Relaxed structures: P42/mnm MgF2(110) on C2/c Lu2SiO5(10-1)

4 cells of MgF2(110) on 1 of Lu2SiO5(10-1), with [1-10] along [010]; the film is strained by +1.2% and +1.2% in the plane and −0.3% along its normal. The learned potential PET-MAD placed the film on the substrate, for up to three pairs of terminations. DFT then relaxed up to 6 Å on each side of the interface, with the rest of the substrate held and the rest of the film rigid, and the same atoms of each slab alone.

The interface (96 F, 32 Lu, 48 Mg, 80 O and 16 Si atoms), relaxed in r2SCAN+rVV10:
272
Lattice="6.5639 0 0 0 12.253 0 0 0 53.76" pbc="T T F"
O 2.829 3.029 7.412
O 0.461 9.154 7.401
O 1.713 0.48 7.561
O 1.578 6.607 7.562
Lu 1.611 4.588 8.139
Lu 1.675 10.714 8.139
Si 2.514 1.693 8.259
Si 0.772 7.82 8.253
O 6.145 4.114 8.36
O 3.705 10.239 8.363
O 3.861 1.162 9.061
Lu 5.844 2.132 9.118
O 5.988 7.288 9.052
Lu 4.001 8.257 9.118
O 1.479 2.293 9.431
O 1.802 8.423 9.429
O 3.683 6.1 9.791
O 6.165 12.227 9.789
Lu 5.706 5.306 10.114
Lu 4.143 11.431 10.117
O 1.338 5.066 10.301
O 1.948 11.191 10.302
O 5.825 3.161 10.937
O 4.019 9.286 10.938
Si 2.68 5.697 11.002
Si 0.605 11.823 10.999
Lu 1.616 2.904 11.509
Lu 1.667 9.032 11.508
O 3.259 4.393 11.761
O 0.022 10.518 11.758
O 0.929 0.799 11.97
O 2.354 6.926 11.969
O 5.606 5.614 12.399
O 4.241 11.74 12.4
O 3.314 1.993 12.678
O 6.532 8.121 12.68
Lu 4.964 3.484 12.888
Lu 4.882 9.611 12.888
Si 3.89 0.679 13.433
O 0.643 3.15 13.38
Si 5.956 6.806 13.433
O 2.638 9.276 13.38
Lu 0.818 1.051 14.138
Lu 2.464 7.177 14.138
O 5.199 1.282 14.22
O 4.647 7.409 14.22
O 2.813 0.205 14.551
O 0.469 6.331 14.551
O 2.813 5.099 14.778
O 0.469 11.226 14.778
O 5.199 4.022 15.109
O 4.647 10.148 15.109
Lu 0.818 4.253 15.19
Lu 2.464 10.38 15.19
O 0.643 2.154 15.949
Si 3.89 4.625 15.896
O 2.638 8.281 15.949
Si 5.956 10.751 15.896
Lu 4.964 1.82 16.44
Lu 4.882 7.946 16.44
O 3.32 3.302 16.648
O 6.526 9.429 16.648
O 4.265 5.84 16.889
O 5.581 11.967 16.889
O 0.983 4.529 17.372
O 2.299 10.656 17.372
O 3.244 0.941 17.613
O 0.038 7.067 17.613
Lu 1.6 2.423 17.82
Lu 1.682 8.55 17.82
O 5.92 2.089 18.312
O 3.926 8.215 18.312
Si 0.608 5.745 18.365
Si 2.674 11.871 18.365
Lu 4.1 6.117 19.071
Lu 5.746 12.243 19.071
O 1.365 0.222 19.152
O 1.917 6.348 19.152
O 6.095 5.27 19.483
O 3.751 11.397 19.483
O 3.751 4.038 19.71
O 6.095 10.165 19.71
O 1.365 2.961 20.041
O 1.917 9.087 20.041
Lu 5.746 3.192 20.122
Lu 4.1 9.319 20.122
Si 2.674 3.564 20.828
Si 0.608 9.69 20.828
O 5.92 1.093 20.881
O 3.926 7.22 20.881
Lu 1.609 0.766 21.385
Lu 1.673 6.892 21.385
O 3.237 2.265 21.628
O 0.045 8.392 21.628
O 2.304 4.793 21.807
O 0.977 10.919 21.807
O 5.573 3.472 22.279
O 4.272 9.598 22.279
O 6.53 6.011 22.558
O 3.315 12.137 22.557
Lu 5.012 1.364 22.763
Lu 4.833 7.491 22.763
O 0.713 1.048 23.279
Si 5.996 4.659 23.281
O 2.568 7.175 23.279
Si 3.848 10.785 23.281
Lu 2.466 4.993 23.991
Lu 0.814 11.12 23.991
O 4.673 5.285 24.051
O 5.17 11.412 24.051
O 0.529 4.117 24.349
O 2.751 10.243 24.348
O 5.324 1.978 24.917
O 4.519 8.105 24.917
O 2.934 3.007 25.044
O 0.345 9.133 25.044
Lu 0.962 2.055 25.18
Lu 2.317 8.181 25.179
O 0.622 0.012 25.709
O 2.657 6.139 25.709
Si 4.243 2.669 25.958
Si 5.6 8.796 25.958
Lu 4.617 5.952 26.133
Lu 5.226 12.079 26.133
O 4.826 3.954 26.757
O 5.016 10.081 26.756
O 4.099 1.418 26.982
O 5.742 7.545 26.983
F 1.422 1.649 27.405
F 1.855 7.775 27.405
F 1.513 4.333 27.514
F 1.762 10.459 27.515
F 3.793 5.973 28.366
F 6.047 12.1 28.366
Mg 1.685 5.981 28.496
Mg 1.592 12.108 28.496
Mg 4.925 4.29 28.82
F 6.245 5.797 28.797
Mg 4.915 10.417 28.82
F 3.595 11.924 28.797
Mg 4.652 1.357 28.898
F 6.102 2.749 28.941
Mg 1.524 2.954 28.862
Mg 5.187 7.484 28.899
F 3.739 8.876 28.941
Mg 1.752 9.081 28.862
F 3.504 2.943 29.068
F 6.336 9.07 29.069
F 1.593 1.263 29.977
F 1.683 7.39 29.977
F 1.664 4.53 30.058
F 1.612 10.656 30.058
F 4.887 1.277 30.8
F 4.9 4.431 30.776
F 4.952 7.403 30.8
F 4.94 10.557 30.776
Mg 1.628 1.317 31.996
F 0.344 2.866 31.98
F 2.919 2.853 32.014
Mg 4.911 2.861 32.033
Mg 1.648 4.412 32.017
Mg 1.649 7.444 31.996
F 0.358 8.979 32.014
F 2.933 8.993 31.98
Mg 4.929 8.988 32.033
Mg 1.629 10.539 32.017
F 0.351 5.931 32.068
F 2.946 5.935 32.069
Mg 4.932 5.915 32.083
Mg 4.909 12.042 32.083
F 0.331 12.062 32.069
F 2.925 12.057 32.068
F 4.921 1.328 33.317
F 4.921 4.391 33.317
F 4.921 7.454 33.317
F 4.921 10.517 33.317
F 1.639 1.328 34.006
F 1.639 4.391 34.006
F 1.639 7.454 34.006
F 1.639 10.518 34.006
Mg 4.922 1.329 35.278
Mg 1.639 2.86 35.278
F 3.627 2.864 35.28
F 6.216 2.857 35.278
Mg 4.922 4.393 35.278
Mg 1.639 5.923 35.278
F 3.627 5.927 35.28
F 6.216 5.92 35.278
Mg 4.922 7.456 35.278
Mg 1.639 8.986 35.278
F 3.627 8.991 35.28
F 6.216 8.983 35.278
Mg 4.922 10.519 35.278
Mg 1.639 12.049 35.278
F 6.216 12.047 35.278
F 3.627 12.054 35.28
F 1.639 1.328 36.55
F 1.639 4.391 36.55
F 1.639 7.454 36.55
F 1.639 10.517 36.55
F 4.921 1.328 37.24
F 4.921 4.391 37.24
F 4.921 7.454 37.24
F 4.921 10.518 37.24
Mg 1.64 1.329 38.512
F 0.345 2.864 38.513
F 2.934 2.857 38.512
Mg 4.921 2.86 38.512
Mg 1.64 4.393 38.512
F 0.345 5.927 38.513
F 2.934 5.92 38.512
Mg 4.921 5.923 38.512
Mg 1.64 7.456 38.512
F 0.345 8.991 38.513
F 2.934 8.983 38.512
Mg 4.921 8.986 38.512
Mg 1.64 10.519 38.512
F 2.934 12.047 38.512
Mg 4.921 12.049 38.512
F 0.345 12.054 38.513
F 4.921 1.328 39.783
F 4.921 4.391 39.783
F 4.921 7.454 39.783
F 4.921 10.517 39.783
F 1.639 1.328 40.473
F 1.639 4.391 40.473
F 1.639 7.454 40.473
F 1.639 10.518 40.473
Mg 1.641 2.86 41.715
Mg 1.641 5.923 41.715
Mg 1.641 8.986 41.715
Mg 1.641 12.049 41.715
Mg 4.923 1.329 41.791
F 3.623 2.86 41.758
F 6.224 2.86 41.757
Mg 4.923 4.392 41.791
F 3.623 5.923 41.758
F 6.224 5.923 41.757
Mg 4.923 7.455 41.791
F 3.623 8.986 41.758
F 6.224 8.986 41.757
Mg 4.923 10.518 41.791
F 3.623 12.05 41.758
F 6.224 12.049 41.757
F 1.64 1.327 43.002
F 1.64 4.39 43.002
F 1.64 7.454 43.002
F 1.64 10.517 43.002
F 4.918 1.328 43.759
F 4.918 4.392 43.759
F 4.918 7.455 43.759
F 4.918 10.518 43.759
Mg 1.638 1.329 44.911
Mg 1.638 4.392 44.911
Mg 1.638 7.455 44.911
Mg 1.638 10.518 44.911
F 0.406 2.859 45.115
F 2.872 2.86 45.117
F 0.406 5.922 45.115
F 2.872 5.923 45.117
F 0.406 8.986 45.115
F 2.872 8.986 45.117
F 0.406 12.049 45.115
F 2.872 12.05 45.117
Mg 4.921 2.861 45.156
Mg 4.921 5.924 45.156
Mg 4.921 8.987 45.156
Mg 4.921 12.05 45.156
F 4.924 1.329 46.294
F 4.924 4.392 46.294
F 4.924 7.455 46.294
F 4.924 10.518 46.294

The strained slab of P42/mnm MgF2(110) alone (96 F and 48 Mg atoms), relaxed in r2SCAN+rVV10:
144
Lattice="6.5639 0 0 0 12.253 0 0 0 32" pbc="T T F"
F 1.633 1.307 6.602
F 1.633 4.37 6.602
F 1.633 7.433 6.602
F 1.633 10.496 6.602
Mg 1.633 2.838 7.724
Mg 1.633 5.902 7.724
Mg 1.633 8.965 7.724
Mg 1.633 12.028 7.724
F 3.681 2.838 7.786
F 6.148 2.838 7.786
F 3.681 5.901 7.786
F 6.148 5.901 7.786
F 3.681 8.965 7.786
F 6.148 8.965 7.786
F 3.681 12.028 7.786
F 6.148 12.028 7.786
Mg 4.914 1.306 7.977
Mg 4.914 4.37 7.977
Mg 4.914 7.433 7.977
Mg 4.914 10.496 7.977
F 1.633 1.307 9.14
F 1.633 4.37 9.14
F 1.633 7.433 9.14
F 1.633 10.496 9.14
F 4.914 1.306 9.891
F 4.914 4.37 9.891
F 4.914 7.433 9.891
F 4.914 10.496 9.891
Mg 1.633 1.306 11.104
F 0.333 2.838 11.143
F 2.932 2.838 11.143
Mg 1.633 4.37 11.104
F 0.333 5.901 11.143
F 2.932 5.901 11.143
Mg 1.633 7.433 11.104
F 0.333 8.964 11.143
F 2.932 8.964 11.143
Mg 1.633 10.496 11.104
F 0.333 12.028 11.143
F 2.932 12.028 11.143
Mg 4.914 2.838 11.179
Mg 4.914 5.901 11.179
Mg 4.914 8.964 11.179
Mg 4.914 12.028 11.179
F 4.914 1.306 12.423
F 4.914 4.37 12.423
F 4.914 7.433 12.423
F 4.914 10.496 12.423
F 1.632 1.307 13.113
F 1.632 4.37 13.113
F 1.632 7.433 13.113
F 1.632 10.496 13.113
Mg 4.915 1.308 14.385
Mg 1.632 2.838 14.385
F 3.621 2.843 14.386
F 6.209 2.836 14.385
Mg 4.915 4.371 14.385
Mg 1.632 5.902 14.385
F 3.621 5.906 14.386
F 6.209 5.899 14.385
Mg 4.915 7.435 14.385
Mg 1.632 8.965 14.385
F 3.621 8.969 14.386
F 6.209 8.962 14.385
Mg 4.915 10.498 14.385
Mg 1.632 12.028 14.385
F 3.621 12.033 14.386
F 6.209 12.025 14.385
F 1.632 1.306 15.656
F 1.632 4.37 15.656
F 1.632 7.433 15.656
F 1.632 10.496 15.656
F 4.914 1.307 16.346
F 4.914 4.37 16.346
F 4.914 7.433 16.346
F 4.914 10.496 16.346
Mg 1.633 1.308 17.618
F 0.339 2.843 17.62
F 2.927 2.836 17.618
Mg 4.914 2.838 17.618
Mg 1.633 4.371 17.618
F 0.339 5.906 17.62
F 2.927 5.899 17.618
Mg 4.914 5.902 17.618
Mg 1.633 7.435 17.618
F 0.339 8.969 17.62
F 2.927 8.962 17.618
Mg 4.914 8.965 17.618
Mg 1.633 10.498 17.618
F 0.339 12.033 17.62
F 2.927 12.025 17.618
Mg 4.914 12.028 17.618
F 4.914 1.306 18.89
F 4.914 4.37 18.89
F 4.914 7.433 18.89
F 4.914 10.496 18.89
F 1.632 1.307 19.579
F 1.632 4.37 19.579
F 1.632 7.433 19.579
F 1.632 10.496 19.579
Mg 1.634 2.838 20.821
Mg 1.634 5.902 20.821
Mg 1.634 8.965 20.821
Mg 1.634 12.028 20.821
Mg 4.916 1.307 20.898
F 3.616 2.839 20.865
F 6.217 2.838 20.863
Mg 4.916 4.371 20.898
F 3.616 5.902 20.865
F 6.217 5.902 20.863
Mg 4.916 7.434 20.898
F 3.616 8.965 20.865
F 6.217 8.965 20.863
Mg 4.916 10.497 20.898
F 3.616 12.028 20.865
F 6.217 12.028 20.863
F 1.634 1.306 22.109
F 1.634 4.369 22.109
F 1.634 7.432 22.109
F 1.634 10.496 22.109
F 4.911 1.307 22.865
F 4.911 4.37 22.865
F 4.911 7.433 22.865
F 4.911 10.497 22.865
Mg 1.631 1.307 24.017
Mg 1.631 4.371 24.017
Mg 1.631 7.434 24.017
Mg 1.631 10.497 24.017
F 0.399 2.838 24.222
F 2.865 2.839 24.223
F 0.399 5.901 24.222
F 2.865 5.902 24.223
F 0.399 8.964 24.222
F 2.865 8.965 24.223
F 0.399 12.028 24.222
F 2.865 12.028 24.223
Mg 4.914 2.839 24.263
Mg 4.914 5.902 24.263
Mg 4.914 8.966 24.263
Mg 4.914 12.029 24.263
F 4.917 1.307 25.401
F 4.917 4.37 25.401
F 4.917 7.434 25.401
F 4.917 10.497 25.401
